Relaxed structures: Cmc21 Al4CO4(010) on Imma Zn2SnO4(010) [spinel (110)]

1 cell of Al4CO4(010) on 1 of Zn2SnO4(010), with [100] along [100]; the film is strained by +4.4% and −4.6% in the plane and −0.1% along its normal. The learned potential PET-MAD placed the film on the substrate, for up to three pairs of terminations. DFT then relaxed up to 6 Å on each side of the interface, with the rest of the substrate held and the rest of the film rigid, and the same atoms of each slab alone.

The interface (40 Al, 10 C, 104 O, 16 Sn and 32 Zn atoms), relaxed in r2SCAN+rVV10:
202
Lattice="5.9844 0 0 0 8.6596 0 0 0 60.48" pbc="T T F"
O 1.538 4.571 7.445
O 4.448 4.571 7.443
O 1.453 8.418 7.443
O 4.529 8.416 7.445
Zn 1.496 6.496 7.682
Zn 4.489 6.494 7.68
Zn 2.992 0.754 7.874
Zn 0.001 3.574 7.875
Sn 0 0.033 8.835
Sn 2.994 4.294 8.835
O 5.983 2.065 9.021
O 2.991 2.263 9.021
O 2.993 6.356 8.993
O 0.001 6.633 8.994
O 1.391 0.06 10.482
O 4.593 0.06 10.481
Zn 1.496 2.165 10.535
Zn 4.488 2.165 10.535
O 1.601 4.268 10.481
O 4.385 4.269 10.482
Zn 0 5.482 10.569
Zn 2.993 7.506 10.568
Sn 0 0 12.041
O 5.983 2.042 11.961
O 2.991 2.287 11.962
Sn 2.992 4.33 12.041
O 2.992 6.368 12.146
O 0 6.622 12.146
Zn 2.992 1.222 13.6
Zn 0 3.108 13.6
O 1.593 4.335 13.6
O 4.391 4.335 13.6
Zn 1.496 6.495 13.6
Zn 4.488 6.495 13.6
O 1.399 8.654 13.6
O 4.585 8.654 13.6
O 2.992 6.368 15.053
O 0 6.622 15.053
Sn 0 0 15.159
Sn 2.992 4.33 15.159
O 0 2.038 15.264
O 2.992 2.292 15.264
O 1.399 0.006 16.718
O 4.585 0.006 16.718
Zn 1.496 2.165 16.718
Zn 4.488 2.165 16.718
O 1.593 4.324 16.718
O 4.391 4.324 16.718
Zn 0 5.552 16.718
Zn 2.992 7.438 16.718
O 0 2.038 18.171
O 2.992 2.292 18.171
Sn 0 0 18.277
Sn 2.992 4.33 18.277
O 2.992 6.368 18.382
O 0 6.622 18.382
Zn 2.992 1.222 19.836
Zn 0 3.108 19.836
O 1.593 4.335 19.836
O 4.391 4.335 19.836
Zn 1.496 6.495 19.836
Zn 4.488 6.495 19.836
O 1.399 8.654 19.836
O 4.585 8.654 19.836
O 2.992 6.368 21.289
O 0 6.622 21.289
Sn 0 0 21.395
Sn 2.992 4.33 21.395
O 0 2.038 21.5
O 2.992 2.292 21.5
O 1.399 0.006 22.954
O 4.585 0.006 22.954
Zn 1.496 2.165 22.954
Zn 4.488 2.165 22.954
O 1.593 4.324 22.954
O 4.391 4.324 22.954
Zn 0 5.552 22.954
Zn 2.992 7.438 22.954
O 0 2.038 24.407
O 2.992 2.292 24.407
Sn 0 0 24.513
Sn 2.992 4.33 24.513
O 2.992 6.368 24.618
O 0 6.622 24.618
Zn 4.458 6.53 26.036
Zn 2.974 1.212 26.076
Zn 0.022 3.086 26.057
O 1.601 4.33 26.057
O 4.415 4.331 26.063
Zn 1.493 6.511 26.058
O 1.363 8.655 26.125
O 4.576 8.659 26.066
O 2.977 6.383 27.484
O 5.943 6.611 27.474
Sn 3.029 4.341 27.605
O 0.009 2.02 27.732
O 3.014 2.286 27.739
Sn 5.911 8.641 27.688
Zn 0.013 5.277 28.832
O 1.637 4.349 29.055
O 4.43 0 29.155
Zn 1.541 2.208 29.152
Zn 4.541 2.282 29.201
O 4.371 4.375 29.217
Zn 2.854 7.374 29.205
O 1.119 8.398 29.406
O 0.149 2.048 30.505
O 3.023 2.477 30.579
Sn 5.616 0.007 30.859
Sn 2.869 4.548 30.86
O 2.982 6.475 30.874
O 1.025 4.288 31.58
Al 3.263 1.992 32.287
Al 0.306 2.503 32.309
O 5.46 6.684 32.491
C 4.861 0.971 32.562
O 3.429 3.74 32.806
Al 0.509 5.293 32.912
O 1.715 1.512 33.045
O 5.912 3.717 33.589
Al 4.7 8.002 33.551
Al 4.369 3.998 34.328
O 1.446 5.753 34.336
O 3.049 8.016 34.369
Al 1.572 0.464 34.557
O 0.074 8.096 34.703
Al 2.796 6.48 35.265
O 4.352 2.607 35.443
Al 0.187 6.481 35.447
C 4.462 5.582 35.484
C 1.476 1.222 36.367
Al 5.796 2.163 36.576
O 1.549 6.829 36.591
Al 3.091 2.156 36.66
Al 4.454 4.697 37.21
O 4.464 1.387 37.519
O 0.005 3.744 37.486
O 2.937 3.745 37.484
Al 1.473 8.341 37.61
Al 1.471 4.007 38.522
O 4.465 5.719 38.612
O 0.006 8.076 38.648
O 2.938 8.074 38.649
Al 4.464 0.376 38.93
Al 3.117 6.495 39.507
Al 5.813 6.498 39.506
O 1.472 2.607 39.667
C 1.472 5.555 39.718
C 4.464 1.228 40.658
O 4.464 6.94 40.707
Al 0.125 2.167 40.869
Al 2.819 2.167 40.869
Al 1.471 4.706 41.445
O 2.997 3.744 41.729
O 5.929 3.745 41.727
O 1.472 1.387 41.762
Al 4.465 8.341 41.854
Al 4.463 4.007 42.765
O 1.473 5.719 42.856
O 2.999 8.076 42.892
O 5.93 8.074 42.892
Al 1.472 0.376 43.174
Al 2.821 6.498 43.75
Al 0.125 6.495 43.751
O 4.464 2.607 43.911
C 4.464 5.555 43.962
C 1.472 1.228 44.901
O 1.472 6.94 44.95
Al 3.118 2.167 45.112
Al 5.812 2.167 45.113
Al 4.463 4.706 45.689
O 4.464 1.387 46.006
O 0.005 3.744 45.973
O 2.937 3.745 45.971
Al 1.473 8.341 46.097
Al 1.471 4.007 47.008
O 4.465 5.719 47.099
O 0.006 8.076 47.135
O 2.938 8.074 47.136
Al 4.464 0.376 47.417
Al 3.109 6.494 47.976
Al 5.822 6.495 47.974
O 1.472 2.623 48.236
C 1.472 5.561 48.224
C 4.464 1.314 49.111
O 4.465 6.957 49.128
Al 0.117 2.248 49.441
Al 2.826 2.247 49.443
Al 1.471 4.816 50.018
O 3.035 3.864 50.215
O 5.892 3.863 50.216
Al 4.463 8.379 50.205
O 1.47 1.589 50.515
Al 4.463 4.5 51.099
O 3.034 8.13 51.164
O 5.891 8.13 51.165
Al 1.471 0.157 51.544
O 1.47 5.754 51.49
Al 0.093 6.663 52.288
Al 2.848 6.663 52.285
C 4.462 5.724 52.471
O 1.47 7.695 53.024

The strained slab of Cmc21 Al4CO4(010) alone (40 Al, 10 C and 40 O atoms), relaxed in r2SCAN+rVV10:
90
Lattice="5.9844 0 0 0 8.6596 0 0 0 34.56" pbc="T T F"
O 1.488 3.34 6.556
C 4.48 1.37 7.107
Al 0.114 2.308 7.29
Al 2.862 2.308 7.29
Al 1.488 4.441 8.039
O 1.488 1.417 8.111
O 3.054 3.768 8.414
O 5.906 3.768 8.414
Al 4.48 0.145 8.483
O 1.488 5.872 9.069
O 3.046 8.154 9.348
O 5.915 8.154 9.348
Al 4.48 4.012 9.381
Al 1.488 0.45 9.561
Al 0.135 6.544 10.134
Al 2.841 6.544 10.134
O 4.481 2.598 10.466
C 4.48 5.614 10.467
O 1.488 6.918 11.346
C 1.488 1.195 11.36
Al 3.126 2.132 11.613
Al 5.835 2.132 11.613
Al 4.48 4.689 12.165
O 4.481 1.35 12.489
O 0.021 3.708 12.456
O 2.953 3.708 12.454
Al 1.489 8.304 12.581
Al 1.487 3.971 13.492
O 4.481 5.682 13.583
O 0.023 8.039 13.618
O 2.954 8.037 13.619
Al 4.48 0.339 13.9
Al 3.133 6.459 14.477
Al 5.83 6.461 14.476
O 1.488 2.57 14.637
C 1.488 5.519 14.688
C 4.481 1.191 15.628
O 4.481 6.904 15.677
Al 0.142 2.13 15.839
Al 2.836 2.131 15.839
Al 1.488 4.669 16.415
O 1.488 1.35 16.732
O 3.013 3.708 16.699
O 5.945 3.708 16.697
Al 4.481 8.304 16.824
Al 4.479 3.971 17.735
O 1.489 5.682 17.826
O 3.015 8.039 17.862
O 5.947 8.037 17.863
Al 1.488 0.339 18.144
Al 0.141 6.459 18.721
Al 2.837 6.461 18.72
O 4.481 2.57 18.881
C 4.481 5.519 18.932
C 1.488 1.191 19.871
O 1.488 6.904 19.921
Al 3.134 2.13 20.082
Al 5.828 2.131 20.083
Al 4.48 4.669 20.659
O 0.021 3.708 20.943
O 2.953 3.708 20.941
O 4.481 1.35 20.976
Al 1.489 8.304 21.067
Al 1.487 3.971 21.979
O 4.481 5.682 22.069
O 0.023 8.039 22.105
O 2.954 8.037 22.106
Al 4.48 0.339 22.387
Al 3.125 6.457 22.946
Al 5.838 6.458 22.945
O 1.488 2.587 23.206
C 1.488 5.524 23.194
C 4.48 1.278 24.081
O 4.481 6.92 24.098
Al 0.134 2.212 24.411
Al 2.842 2.211 24.413
Al 1.487 4.779 24.988
O 3.051 3.827 25.186
O 5.908 3.827 25.186
Al 4.48 8.342 25.175
O 1.486 1.553 25.485
Al 4.479 4.463 26.069
O 3.05 8.094 26.134
O 5.908 8.093 26.135
Al 1.487 0.12 26.514
O 1.486 5.717 26.46
Al 0.109 6.627 27.258
Al 2.865 6.626 27.255
C 4.479 5.688 27.442
O 1.487 7.658 27.994

The interface (40 Al, 10 C, 104 O, 16 Sn and 32 Zn atoms), relaxed in r2SCAN+rVV10:
202
Lattice="5.9844 0 0 0 8.6596 0 0 0 60.48" pbc="T T F"
O 0.005 2.157 7.229
O 2.995 2.173 7.224
O 2.994 6.004 7.319
O 0.005 6.984 7.322
Sn 0.003 0.271 7.466
Sn 2.993 4.059 7.465
Zn 1.502 6.497 8.705
Zn 4.493 6.492 8.703
O 1.439 0.024 8.942
O 4.549 0.022 8.939
O 1.557 4.306 8.94
O 4.429 4.306 8.941
Zn 2.995 1.258 8.957
Zn 0.001 3.07 8.961
O 2.991 6.412 10.257
O 5.983 6.577 10.257
Sn 2.993 4.396 10.481
Sn 0 8.593 10.48
O 0 1.984 10.596
O 2.993 2.345 10.593
Zn 1.499 2.163 12.011
Zn 4.491 2.166 12.012
O 1.59 4.351 12.021
O 4.395 4.352 12.022
Zn 0.001 5.582 11.98
Zn 2.993 7.408 11.981
O 1.402 8.638 12.021
O 4.583 8.639 12.021
O 0 2.038 13.464
O 2.992 2.292 13.464
Sn 0 0 13.569
Sn 2.992 4.33 13.569
O 2.992 6.368 13.675
O 0 6.622 13.675
Zn 2.992 1.222 15.128
Zn 0 3.108 15.128
O 1.593 4.335 15.128
O 4.391 4.335 15.128
Zn 1.496 6.495 15.128
Zn 4.488 6.495 15.128
O 1.399 8.654 15.128
O 4.585 8.654 15.128
O 2.992 6.368 16.581
O 0 6.622 16.581
Sn 0 0 16.687
Sn 2.992 4.33 16.687
O 0 2.038 16.793
O 2.992 2.292 16.793
O 1.399 0.006 18.246
O 4.585 0.006 18.246
Zn 1.496 2.165 18.246
Zn 4.488 2.165 18.246
O 1.593 4.324 18.246
O 4.391 4.324 18.246
Zn 0 5.552 18.246
Zn 2.992 7.438 18.246
O 0 2.038 19.7
O 2.992 2.292 19.7
Sn 0 0 19.805
Sn 2.992 4.33 19.805
O 2.992 6.368 19.911
O 0 6.622 19.911
Zn 2.992 1.222 21.364
Zn 0 3.108 21.364
O 1.593 4.335 21.364
O 4.391 4.335 21.364
Zn 1.496 6.495 21.364
Zn 4.488 6.495 21.364
O 1.399 8.654 21.364
O 4.585 8.654 21.364
O 2.992 6.368 22.817
O 0 6.622 22.817
Sn 0 0 22.923
Sn 2.992 4.33 22.923
O 0 2.038 23.029
O 2.992 2.292 23.029
O 1.399 0.006 24.482
O 4.585 0.006 24.482
Zn 1.496 2.165 24.482
Zn 4.488 2.165 24.482
O 1.593 4.324 24.482
O 4.391 4.324 24.482
Zn 0 5.552 24.482
Zn 2.992 7.438 24.482
O 0 2.042 25.898
O 2.992 2.281 25.954
Sn 2.993 4.317 26.042
Sn 0 0.02 26.057
O 2.993 6.356 26.107
O 0 6.637 26.126
Zn 0.001 3.145 27.502
Zn 1.495 6.515 27.523
Zn 4.491 6.516 27.523
Zn 2.993 1.191 27.613
O 1.599 4.341 27.587
O 4.387 4.341 27.587
O 1.388 8.648 27.627
O 4.598 8.649 27.628
O 2.993 6.388 28.902
O 0.001 6.652 29.02
O 0.002 2.015 29.106
Sn 2.993 4.36 29.197
Sn 0.002 8.656 29.246
O 2.994 2.259 29.319
Zn 0.001 5.177 30.226
Zn 1.415 2.32 30.533
Zn 4.573 2.319 30.533
Zn 2.995 7.237 30.543
O 1.596 4.325 30.616
O 4.392 4.324 30.616
O 1.403 0.045 30.774
O 4.585 0.046 30.774
O 0.002 2.363 31.834
C 2.995 7.095 32.529
Al 1.483 8.191 32.477
Al 4.507 8.191 32.477
O 0.003 7.429 33.202
Al 0.003 1.886 33.427
O 1.537 0.981 33.597
O 4.454 0.981 33.598
Al 2.996 5.798 33.781
Al 2.995 1.306 34.565
O 1.498 5.383 34.648
O 4.494 5.383 34.648
O 0.003 3.01 34.722
Al 0.004 6.461 34.73
Al 1.338 3.835 35.57
Al 4.654 3.835 35.571
C 2.996 2.907 35.722
O 2.996 8.602 35.715
C 0.004 7.212 36.562
O 0.004 4.249 36.783
Al 1.64 8.162 36.863
Al 4.352 8.162 36.864
Al 2.995 2.039 37.45
O 1.468 1.086 37.73
O 4.521 1.086 37.732
O 2.996 7.388 37.765
Al 0.004 5.682 37.857
Al 0.002 1.349 38.768
O 2.997 3.06 38.859
O 1.47 5.415 38.896
O 4.522 5.417 38.895
Al 2.995 6.377 39.177
Al 1.649 3.837 39.754
Al 4.345 3.839 39.753
O 0.004 8.608 39.914
C 0.004 2.897 39.965
C 2.996 7.229 40.904
O 2.996 4.282 40.954
Al 1.351 8.168 41.116
Al 4.641 8.168 41.116
Al 0.003 2.047 41.692
O 1.529 1.086 41.976
O 4.461 1.086 41.974
O 0.004 7.388 42.009
Al 2.997 5.682 42.101
Al 2.994 1.349 43.012
O 0.005 3.06 43.103
O 1.53 5.417 43.138
O 4.462 5.415 43.139
Al 0.003 6.377 43.42
Al 1.353 3.839 43.996
Al 4.641 3.837 43.997
C 2.996 2.897 44.208
O 2.996 8.608 44.157
C 0.004 7.229 45.148
O 0.004 4.282 45.197
Al 1.649 8.168 45.359
Al 4.343 8.168 45.359
Al 2.995 2.047 45.935
O 1.468 1.086 46.217
O 4.521 1.086 46.219
Al 0.004 5.682 46.344
O 2.996 7.388 46.252
Al 0.002 1.349 47.255
O 2.997 3.06 47.346
O 1.47 5.415 47.383
O 4.522 5.417 47.382
Al 2.995 6.377 47.664
Al 1.64 3.835 48.223
Al 4.354 3.836 48.221
C 0.004 2.902 48.47
O 0.003 8.624 48.482
O 2.997 4.298 49.375
C 2.995 7.315 49.357
Al 1.357 8.248 49.689
Al 4.633 8.249 49.687
Al 0.003 2.157 50.265
O 1.567 1.205 50.462
O 4.423 1.205 50.463
Al 2.995 5.72 50.452
O 0.002 7.59 50.762
Al 2.995 1.841 51.345
O 1.566 5.472 51.41
O 4.423 5.471 51.412
O 0.001 3.095 51.736
Al 0.003 6.158 51.791
Al 1.38 4.004 52.531
Al 4.609 4.005 52.534
C 2.994 3.066 52.718
O 0.002 5.036 53.271
